Relaxed structures from a DFT study of these cases:
- HfCl4 adsorbed on a full inhibitor layer of acetic acid (bound by AcOH → C2H3O2* + ½ H2; 6.7 per nm²), less one molecule per cell, on bare Cu(111)
- the reaction [C2H3O2]* + HfCl4 → Cl* + [C2H3O2]HfCl3* at a full inhibitor layer of acetic acid (bound by AcOH → C2H3O2* + ½ H2; 6.7 per nm²) on bare Cu(111)
- the reaction [C2H3O2]* + HfCl4 → Cl* + [C2H3O2]HfCl3* at a full inhibitor layer of acetic acid (bound by AcOH → C2H3O2* + ½ H2; 6.7 per nm²), less one molecule per cell, on bare Cu(111)
- HfCl4 adsorbed on a full inhibitor layer of acetic acid (bound by AcOH → C2H3O2* + ½ H2; 6.7 per nm²) on bare Cu(111)
- the reaction HfCl4 → HfCl3* + Cl* at a full inhibitor layer of acetic acid (bound by AcOH → C2H3O2* + ½ H2; 6.7 per nm²) on bare Cu(111)

They can include metastable forms and reference structures, such as a clean host or a free molecule. Learned potentials proposed many of the starting structures, and made any amorphous part.

A slab (C18Cu108H27O18), relaxed in r2SCAN+rVV10 with the first 54 atoms held:
171
Lattice="13.0813 0 0 -6.5407 11.3288 0 0 0 25" pbc="T T F"
Cu 2.907 0 6
Cu 7.267 0 6
Cu 11.628 0 6
Cu 0.727 1.259 6
Cu 5.087 1.259 6
Cu 9.448 1.259 6
Cu -1.454 2.518 6
Cu 2.907 2.518 6
Cu 7.267 2.518 6
Cu 0.727 3.776 6
Cu 5.087 3.776 6
Cu 9.448 3.776 6
Cu -1.454 5.035 6
Cu 2.907 5.035 6
Cu 7.267 5.035 6
Cu -3.634 6.294 6
Cu 0.727 6.294 6
Cu 5.087 6.294 6
Cu -1.454 7.553 6
Cu 2.907 7.553 6
Cu 7.267 7.553 6
Cu -3.634 8.811 6
Cu 0.727 8.811 6
Cu 5.087 8.811 6
Cu -5.814 10.07 6
Cu -1.453 10.07 6
Cu 2.907 10.07 6
Cu 1.454 0 8.056
Cu 5.814 0 8.056
Cu 10.174 0 8.056
Cu -0.727 1.259 8.056
Cu 3.634 1.259 8.056
Cu 7.994 1.259 8.056
Cu 1.454 2.518 8.056
Cu 5.814 2.518 8.056
Cu 10.174 2.518 8.056
Cu -0.727 3.776 8.056
Cu 3.634 3.776 8.056
Cu 7.994 3.776 8.056
Cu -2.907 5.035 8.056
Cu 1.454 5.035 8.056
Cu 5.814 5.035 8.056
Cu -0.727 6.294 8.056
Cu 3.634 6.294 8.056
Cu 7.994 6.294 8.056
Cu -2.907 7.553 8.056
Cu 1.454 7.553 8.056
Cu 5.814 7.553 8.056
Cu -5.087 8.811 8.056
Cu -0.727 8.811 8.056
Cu 3.634 8.811 8.056
Cu -2.907 10.07 8.056
Cu 1.454 10.07 8.056
Cu 5.814 10.07 8.056
Cu 6.505 1.239 10.058
Cu 10.886 1.237 10.089
Cu 0.01 2.494 10.134
Cu 4.337 2.498 10.146
Cu 8.734 2.491 10.094
Cu 2.152 3.738 10.091
Cu 6.528 3.752 10.056
Cu 10.879 3.772 10.123
Cu -0.027 5.008 10.131
Cu 4.364 5.023 10.086
Cu 8.705 5.001 10.116
Cu -2.2 6.281 10.116
Cu 2.147 6.279 10.092
Cu 6.53 6.281 10.112
Cu -0.004 7.547 10.088
Cu 4.354 7.531 10.144
Cu 8.716 7.553 10.095
Cu -2.188 8.805 10.138
Cu 2.186 8.782 10.084
Cu 6.536 8.793 10.142
Cu -0.023 10.049 10.078
Cu 4.346 10.039 10.092
Cu -6.519 11.3 10.131
Cu -2.21 11.314 10.146
Cu 2.186 11.314 10.093
Cu 2.172 1.247 10.162
Cu -4.373 10.051 10.178
Cu 7.263 0.022 12.028
Cu 7.273 2.462 12.017
Cu 2.901 5.021 12.015
Cu 11.609 2.483 12.078
Cu 5.092 3.768 12.107
Cu 7.243 4.953 12.089
Cu 0.702 6.284 12.125
Cu 9.404 6.253 12.101
Cu -1.429 7.536 12.108
Cu 7.263 7.509 12.131
Cu 0.745 8.84 12.077
Cu 2.892 10.05 12.112
Cu 5.064 11.316 12.064
Cu 2.89 0.004 12.197
Cu 0.671 1.239 12.216
Cu 9.458 1.209 12.191
Cu 5.113 1.265 12.172
Cu 2.909 2.548 12.201
Cu 9.415 3.709 12.198
Cu 0.691 3.775 12.189
Cu -1.537 4.982 12.184
Cu 5.063 6.299 12.189
Cu 2.875 7.47 12.15
Cu -3.579 8.787 12.184
Cu 5.045 8.815 12.151
Cu 7.247 10.006 12.241
Cu -1.418 10.071 12.168
O 6.233 4.189 13.793
O -0.345 7.078 13.835
O 1.78 9.533 13.802
O 8.246 6.725 13.855
O 2.77 0.163 14.137
O 5.561 1.149 14.093
O 3.072 3.227 14.102
O 9.156 3.515 14.149
O 1.082 4.267 14.092
O 2.596 7.478 14.146
O 4.846 9.28 14.073
O -1.103 10.231 14.097
O 0.774 1.195 14.185
O 9.308 1.27 14.165
O -1.647 5.29 14.169
O 5.205 6.132 14.204
O -3.4 8.417 14.155
O 7.051 9.625 14.222
C 2.164 3.923 14.644
C 5.786 5.095 14.586
C -0.95 6.235 14.592
C -4.153 7.525 14.595
C 2.172 8.575 14.564
C 5.532 0.021 14.668
C 1.79 0.681 14.734
C 9.161 2.395 14.727
C 5.908 9.478 14.729
H 2.72 5.478 15.942
C 2.41 4.432 16.039
C 6.017 4.845 16.045
C 2.072 8.836 16.035
C -0.799 6.455 16.067
C 8.802 7.321 16.076
C 5.673 0.018 16.166
C 1.869 0.713 16.237
C 8.928 2.389 16.216
H 7.094 4.841 16.219
C 5.761 9.558 16.225
H 5.643 3.85 16.293
H 9.212 6.34 16.327
H 0.263 6.48 16.31
H 7.745 7.314 16.345
H -1.216 7.434 16.314
H 1.015 8.933 16.294
H 2.555 9.789 16.255
H 7.847 2.397 16.379
H 0.197 11.279 16.406
H 2.648 1.426 16.518
H 3.201 3.87 16.529
H 5.185 10.456 16.463
H 5.284 0.944 16.587
H 1.491 4.395 16.622
H -1.299 5.673 16.634
H 2.527 8.033 16.612
H -3.753 8.1 16.623
H 5.193 8.697 16.579
H -1.377 10.483 16.591
H -4.364 11.062 16.602
H 0.922 1.014 16.678
H 9.341 1.49 16.669
H 9.351 3.283 16.672
H 5.535 5.603 16.659
H 6.728 9.61 16.718

A slab (C18Cl4Cu108H27HfO18), relaxed in r2SCAN+rVV10 with the first 54 atoms held:
176
Lattice="13.0813 0 0 -6.5407 11.3288 0 0 0 25" pbc="T T F"
Cu 2.907 0 6
Cu 7.267 0 6
Cu 11.628 0 6
Cu 0.727 1.259 6
Cu 5.087 1.259 6
Cu 9.448 1.259 6
Cu -1.454 2.518 6
Cu 2.907 2.518 6
Cu 7.267 2.518 6
Cu 0.727 3.776 6
Cu 5.087 3.776 6
Cu 9.448 3.776 6
Cu -1.454 5.035 6
Cu 2.907 5.035 6
Cu 7.267 5.035 6
Cu -3.634 6.294 6
Cu 0.727 6.294 6
Cu 5.087 6.294 6
Cu -1.454 7.553 6
Cu 2.907 7.553 6
Cu 7.267 7.553 6
Cu -3.634 8.811 6
Cu 0.727 8.811 6
Cu 5.087 8.811 6
Cu -5.814 10.07 6
Cu -1.453 10.07 6
Cu 2.907 10.07 6
Cu 1.454 0 8.056
Cu 5.814 0 8.056
Cu 10.174 0 8.056
Cu -0.727 1.259 8.056
Cu 3.634 1.259 8.056
Cu 7.994 1.259 8.056
Cu 1.454 2.518 8.056
Cu 5.814 2.518 8.056
Cu 10.174 2.518 8.056
Cu -0.727 3.776 8.056
Cu 3.634 3.776 8.056
Cu 7.994 3.776 8.056
Cu -2.907 5.035 8.056
Cu 1.454 5.035 8.056
Cu 5.814 5.035 8.056
Cu -0.727 6.294 8.056
Cu 3.634 6.294 8.056
Cu 7.994 6.294 8.056
Cu -2.907 7.553 8.056
Cu 1.454 7.553 8.056
Cu 5.814 7.553 8.056
Cu -5.087 8.811 8.056
Cu -0.727 8.811 8.056
Cu 3.634 8.811 8.056
Cu -2.907 10.07 8.056
Cu 1.454 10.07 8.056
Cu 5.814 10.07 8.056
Cu 2.17 1.239 10.134
Cu 6.507 1.248 10.094
Cu 10.921 1.249 10.081
Cu 0.02 2.52 10.128
Cu 8.71 2.505 10.065
Cu 6.522 3.744 10.085
Cu 2.176 3.751 10.145
Cu 10.896 3.758 10.141
Cu -0.018 4.996 10.115
Cu 4.363 5.021 10.118
Cu 8.69 5.006 10.104
Cu -2.213 6.261 10.089
Cu 2.195 6.275 10.105
Cu 6.527 6.284 10.103
Cu -0.006 7.521 10.055
Cu 8.708 7.554 10.091
Cu -2.205 8.811 10.094
Cu 2.192 8.796 10.09
Cu 6.523 8.787 10.134
Cu -0.016 10.046 10.055
Cu 4.35 10.072 10.133
Cu -2.201 11.313 10.138
Cu 2.176 11.306 10.065
Cu 6.548 11.296 10.126
Cu 4.34 2.497 10.173
Cu 4.34 7.545 10.151
Cu -4.377 10.049 10.155
Cu 9.455 1.227 12.027
Cu -1.441 7.507 12.037
Cu 0.696 8.756 12.039
Cu 0.725 11.29 12.033
Cu 0.716 1.249 12.142
Cu 7.28 2.425 12.099
Cu -1.464 2.54 12.138
Cu 9.446 3.747 12.131
Cu 2.937 5.038 12.114
Cu 7.222 4.955 12.096
Cu 9.397 6.243 12.087
Cu 0.692 6.286 12.06
Cu 7.277 7.519 12.136
Cu -1.407 10.011 12.119
Cu 2.837 10.099 12.148
Cu 11.6 0.004 12.156
Cu 5.123 1.211 12.216
Cu 2.904 2.478 12.214
Cu 5.096 3.733 12.157
Cu 0.717 3.82 12.229
Cu -1.498 5.06 12.192
Cu 5.088 6.357 12.155
Cu 2.834 7.562 12.201
Cu -3.568 8.76 12.167
Cu 5.028 8.846 12.158
Cu 7.26 10.009 12.199
Cu -3.642 11.283 12.165
O 8.623 2.784 13.772
O 6.134 4.28 13.863
O 8.345 6.651 13.852
Cl 12.273 1.364 14.04
O 3.014 4.995 14.04
O -0.933 10.018 14.027
O 2.708 0.007 14.1
O 0.855 4.417 14.144
O 5.409 6.378 14.127
O 2.304 7.896 14.103
O -3.371 8.397 14.133
O 4.947 9.174 14.089
O 7.141 9.588 14.126
O 2.321 10.143 14.075
O 5.374 0.914 14.172
O 2.681 2.243 14.155
O -1.836 5.232 14.163
C 5.764 5.277 14.591
C -4.07 7.468 14.589
C 2.591 1.107 14.703
C 1.958 4.742 14.678
C 2.314 9.029 14.674
C 6.034 9.377 14.696
C -1.066 11.093 14.682
H -1.23 7.727 14.792
C 8.698 2.765 15.033
H 0.325 6.919 14.971
C -1.326 5.626 15.219
H 6.697 2.197 15.389
C -0.695 6.97 15.366
H 7.902 0.941 15.643
O 9.632 3.379 15.634
C 7.684 2.002 15.802
C 5.801 5.062 16.072
C -4.149 7.244 16.067
C 2.297 1.075 16.174
C 2.037 4.873 16.169
C 2.296 9.027 16.175
C 5.993 9.383 16.195
C -1.113 10.948 16.178
H 1.321 1.533 16.347
H 5.229 4.165 16.312
O -1.337 4.893 16.292
H 9.253 6.227 16.301
H 6.833 4.887 16.388
H 2.548 5.805 16.413
H -0.646 7.255 16.416
H 7.889 7.324 16.377
H -1.953 10.296 16.421
H 2.291 0.055 16.548
H 2.645 4.05 16.549
H 3.122 8.409 16.528
H 5.595 8.43 16.547
H 1.373 8.564 16.528
H 5.31 10.168 16.523
H -0.204 10.454 16.525
H 1.061 4.827 16.641
H 5.392 5.918 16.602
H -3.545 7.966 16.611
H 6.979 9.562 16.615
H 2.394 10.034 16.575
H 5.314 0.577 16.677
H 3.029 1.673 16.719
H 7.741 2.22 16.865
Hf 10.94 3.307 17.239
Cl 10.492 0.964 17.285
Cl -0.096 2.991 18.403
Cl 9.516 4.283 18.796

A slab (C18Cl4Cu108H27HfO18), relaxed in r2SCAN+rVV10 with the first 54 atoms held:
176
Lattice="13.0813 0 0 -6.5407 11.3288 0 0 0 25" pbc="T T F"
Cu 2.907 0 6
Cu 7.267 0 6
Cu 11.628 0 6
Cu 0.727 1.259 6
Cu 5.087 1.259 6
Cu 9.448 1.259 6
Cu -1.454 2.518 6
Cu 2.907 2.518 6
Cu 7.267 2.518 6
Cu 0.727 3.776 6
Cu 5.087 3.776 6
Cu 9.448 3.776 6
Cu -1.454 5.035 6
Cu 2.907 5.035 6
Cu 7.267 5.035 6
Cu -3.634 6.294 6
Cu 0.727 6.294 6
Cu 5.087 6.294 6
Cu -1.454 7.553 6
Cu 2.907 7.553 6
Cu 7.267 7.553 6
Cu -3.634 8.811 6
Cu 0.727 8.811 6
Cu 5.087 8.811 6
Cu -5.814 10.07 6
Cu -1.453 10.07 6
Cu 2.907 10.07 6
Cu 1.454 0 8.056
Cu 5.814 0 8.056
Cu 10.174 0 8.056
Cu -0.727 1.259 8.056
Cu 3.634 1.259 8.056
Cu 7.994 1.259 8.056
Cu 1.454 2.518 8.056
Cu 5.814 2.518 8.056
Cu 10.174 2.518 8.056
Cu -0.727 3.776 8.056
Cu 3.634 3.776 8.056
Cu 7.994 3.776 8.056
Cu -2.907 5.035 8.056
Cu 1.454 5.035 8.056
Cu 5.814 5.035 8.056
Cu -0.727 6.294 8.056
Cu 3.634 6.294 8.056
Cu 7.994 6.294 8.056
Cu -2.907 7.553 8.056
Cu 1.454 7.553 8.056
Cu 5.814 7.553 8.056
Cu -5.087 8.811 8.056
Cu -0.727 8.811 8.056
Cu 3.634 8.811 8.056
Cu -2.907 10.07 8.056
Cu 1.454 10.07 8.056
Cu 5.814 10.07 8.056
Cu 2.171 1.243 10.107
Cu 10.894 1.242 10.07
Cu -0.011 2.494 10.119
Cu 4.347 2.494 10.131
Cu 8.708 2.499 10.106
Cu 6.527 3.75 10.116
Cu 2.175 3.778 10.079
Cu 10.88 3.755 10.145
Cu -0.03 5.01 10.128
Cu 4.367 5.01 10.091
Cu 8.707 5.017 10.127
Cu -2.206 6.254 10.117
Cu 2.154 6.275 10.081
Cu 6.543 6.28 10.054
Cu -4.342 7.541 10.086
Cu 0.002 7.531 10.112
Cu 4.359 7.534 10.105
Cu -2.198 8.812 10.113
Cu 2.168 8.772 10.093
Cu 6.521 8.816 10.093
Cu -0.005 10.045 10.14
Cu 4.36 10.059 10.085
Cu -2.185 11.293 10.106
Cu 2.154 11.321 10.086
Cu 6.541 11.317 10.138
Cu 6.525 1.224 10.171
Cu -4.382 10.051 10.163
Cu 7.267 7.575 12.01
Cu 2.891 10.03 12.034
Cu 9.434 1.223 12.088
Cu 11.617 2.502 12.137
Cu 2.873 2.558 12.103
Cu 0.721 3.755 12.115
Cu 2.94 5.061 12.066
Cu 7.236 5.058 12.107
Cu 0.683 6.238 12.141
Cu 5.145 6.299 12.083
Cu -1.462 7.514 12.056
Cu 2.911 7.519 12.114
Cu 5.042 8.797 12.147
Cu -3.641 11.325 12.126
Cu 5.052 11.305 12.11
Cu 0.717 1.217 12.173
Cu 5.063 1.215 12.169
Cu 7.228 2.473 12.159
Cu 5.067 3.725 12.164
Cu 9.41 3.764 12.16
Cu -1.492 5.009 12.214
Cu 9.423 6.282 12.173
Cu 0.744 8.74 12.166
Cu -3.626 8.789 12.18
Cu -1.423 10.002 12.172
Cu 7.23 10.039 12.22
Cu 0.75 11.294 12.213
O 2.005 3.269 13.844
O 8.193 3.269 13.84
O 3.136 6.328 13.823
O 3.919 0.703 13.875
O 6.117 5.896 13.858
Cl 10.823 1.223 13.981
O 0.956 5.957 14.094
O 8.967 6.398 14.098
O -3.849 8.623 14.126
O 1.128 8.784 14.107
O 4.829 8.995 14.101
O 1.258 11.019 14.126
O 0.856 1.38 14.153
O 5.028 3.965 14.155
O -1.56 4.772 14.199
O 6.843 9.98 14.152
O -1.495 10.127 14.177
H -1.483 7.409 14.344
C 1.45 2.384 14.596
C 5.59 4.995 14.598
C 2.1 6.147 14.556
C -2.185 11.069 14.614
C -4.167 7.53 14.666
C 5.785 9.576 14.702
C 1.257 9.89 14.7
C 8.249 3.094 15.092
C -1.523 5.442 15.234
H 6.241 2.412 15.277
C -1.366 6.924 15.315
H 7.504 1.224 15.566
H -0.362 7.147 15.669
C 7.209 2.261 15.754
O 9.192 3.599 15.776
C 2.314 6.147 16.037
H -2.071 7.337 16.033
H 7.328 7.601 16.043
C 1.504 2.618 16.072
C 5.704 5.198 16.08
C 8.419 7.57 16.083
H -3.662 10.998 16.102
C -2.575 11.109 16.057
C 5.621 9.835 16.171
C 1.474 9.853 16.186
H 0.9 3.496 16.312
H 2.947 5.298 16.294
H 5.332 6.191 16.335
H 2.849 7.056 16.317
H 5.025 10.745 16.28
H 2.531 2.835 16.37
O -1.587 4.856 16.397
H 6.758 5.168 16.364
H 2.551 9.885 16.37
H 4.215 0.751 16.488
H 1.115 1.763 16.62
H 5.161 4.434 16.63
H 1.376 6.069 16.582
H 8.705 6.672 16.628
H -4.313 8.465 16.593
H 1.072 8.935 16.609
H 6.583 10.002 16.65
H -2.097 10.307 16.614
H 5.082 9.022 16.656
H 1.039 10.722 16.675
H 7.172 2.445 16.825
Hf 10.407 3.55 17.466
Cl 9.992 1.217 17.556
Cl 8.853 4.704 18.772
Cl -0.832 3.384 18.955

A slab (C18Cu108H27O18), relaxed in r2SCAN+rVV10 with the first 54 atoms held:
171
Lattice="13.0813 0 0 -6.5407 11.3288 0 0 0 25" pbc="T T F"
Cu 2.907 0 6
Cu 7.267 0 6
Cu 11.628 0 6
Cu 0.727 1.259 6
Cu 5.087 1.259 6
Cu 9.448 1.259 6
Cu -1.454 2.518 6
Cu 2.907 2.518 6
Cu 7.267 2.518 6
Cu 0.727 3.776 6
Cu 5.087 3.776 6
Cu 9.448 3.776 6
Cu -1.454 5.035 6
Cu 2.907 5.035 6
Cu 7.267 5.035 6
Cu -3.634 6.294 6
Cu 0.727 6.294 6
Cu 5.087 6.294 6
Cu -1.454 7.553 6
Cu 2.907 7.553 6
Cu 7.267 7.553 6
Cu -3.634 8.811 6
Cu 0.727 8.811 6
Cu 5.087 8.811 6
Cu -5.814 10.07 6
Cu -1.453 10.07 6
Cu 2.907 10.07 6
Cu 1.454 0 8.056
Cu 5.814 0 8.056
Cu 10.174 0 8.056
Cu -0.727 1.259 8.056
Cu 3.634 1.259 8.056
Cu 7.994 1.259 8.056
Cu 1.454 2.518 8.056
Cu 5.814 2.518 8.056
Cu 10.174 2.518 8.056
Cu -0.727 3.776 8.056
Cu 3.634 3.776 8.056
Cu 7.994 3.776 8.056
Cu -2.907 5.035 8.056
Cu 1.454 5.035 8.056
Cu 5.814 5.035 8.056
Cu -0.727 6.294 8.056
Cu 3.634 6.294 8.056
Cu 7.994 6.294 8.056
Cu -2.907 7.553 8.056
Cu 1.454 7.553 8.056
Cu 5.814 7.553 8.056
Cu -5.087 8.811 8.056
Cu -0.727 8.811 8.056
Cu 3.634 8.811 8.056
Cu -2.907 10.07 8.056
Cu 1.454 10.07 8.056
Cu 5.814 10.07 8.056
Cu 2.171 1.247 10.114
Cu 6.522 1.228 10.139
Cu 10.903 1.25 10.074
Cu -0.001 2.494 10.107
Cu 4.343 2.51 10.131
Cu 8.697 2.51 10.079
Cu 2.175 3.788 10.094
Cu 6.509 3.762 10.111
Cu 10.874 3.756 10.1
Cu -0.019 4.995 10.104
Cu 4.355 5.026 10.121
Cu 8.705 5.025 10.102
Cu -2.198 6.263 10.112
Cu 2.155 6.282 10.095
Cu 6.547 6.277 10.105
Cu 0.004 7.539 10.101
Cu 4.358 7.526 10.136
Cu -4.357 7.564 10.09
Cu -2.189 8.821 10.109
Cu 2.179 8.78 10.123
Cu 6.526 8.791 10.132
Cu 0 10.037 10.122
Cu 4.342 10.036 10.083
Cu -2.189 11.301 10.098
Cu 2.165 11.311 10.065
Cu 6.555 11.301 10.108
Cu -4.375 10.056 10.164
Cu 9.461 1.254 12.049
Cu 5.05 11.318 12.043
Cu 2.904 0.016 12.136
Cu 5.05 1.246 12.142
Cu 7.219 2.434 12.13
Cu 11.591 2.446 12.112
Cu 2.866 2.561 12.112
Cu 0.729 3.748 12.124
Cu 9.436 3.756 12.118
Cu 7.251 5.006 12.126
Cu 2.905 5.086 12.12
Cu 0.624 6.235 12.106
Cu -3.628 6.3 12.123
Cu 5.155 6.298 12.143
Cu -1.469 7.531 12.07
Cu 7.295 7.55 12.11
Cu 2.894 10.083 12.096
Cu 0.744 11.32 12.14
Cu 0.681 1.191 12.157
Cu 5.046 3.757 12.19
Cu -1.524 5.035 12.158
Cu 2.896 7.518 12.152
Cu 0.737 8.73 12.177
Cu -3.564 8.844 12.179
Cu 5.034 8.815 12.164
Cu -1.384 10.044 12.163
Cu 7.249 10.028 12.206
O 7.994 3.601 13.584
O -1.43 3.653 13.684
O 8.372 6.811 13.792
O 1.902 10.844 13.85
O 3.831 0.688 13.906
O 1.877 3.251 13.863
O 2.791 6.266 13.891
O 0.735 1.349 14.146
O 0.58 6.017 14.083
O 5.576 6.139 14.059
O 4.819 9.261 14.091
O 4.956 3.985 14.159
O -3.533 8.664 14.187
O 1.118 8.779 14.167
O 6.975 9.874 14.159
O -1.267 10.328 14.155
C 1.376 2.322 14.595
C 1.714 6.19 14.58
C -4.245 7.717 14.581
C 1.543 9.868 14.606
C -2.088 11.148 14.619
C 5.245 5.097 14.691
C 5.839 9.723 14.685
H 6.378 2.056 14.943
C 11.201 3.254 14.864
C 7.949 3.494 14.922
O 10.684 2.161 15.033
H 8.012 1.394 15.098
C 7.355 2.209 15.409
O 8.364 4.368 15.65
H -2.442 5.053 15.798
C -1.692 4.275 15.95
H -0.715 4.744 15.857
C 8.465 7.586 16.022
C 1.579 2.449 16.075
C 1.858 6.292 16.068
H 7.375 7.606 16.089
C 1.636 10.101 16.082
C 5.661 10.182 16.105
C -2.386 11.149 16.088
H 5.256 11.199 16.057
C 5.241 5.185 16.192
H -3.462 11.017 16.21
H 2.628 2.675 16.269
H 2.584 7.068 16.306
H 2.574 10.603 16.319
H 0.981 3.285 16.444
H 2.251 5.346 16.445
H 8.776 6.605 16.383
H 0.823 10.775 16.363
H 4.422 0.788 16.516
H 7.267 2.226 16.494
H 6.271 5.079 16.538
H 4.875 6.162 16.503
H 0.898 6.503 16.534
H 1.274 1.54 16.586
H 4.639 4.389 16.627
H -4.183 8.388 16.613
H 1.531 9.171 16.634
H 4.948 9.55 16.633
H 6.616 10.212 16.625
H -1.851 10.347 16.591
H -1.847 3.827 16.928
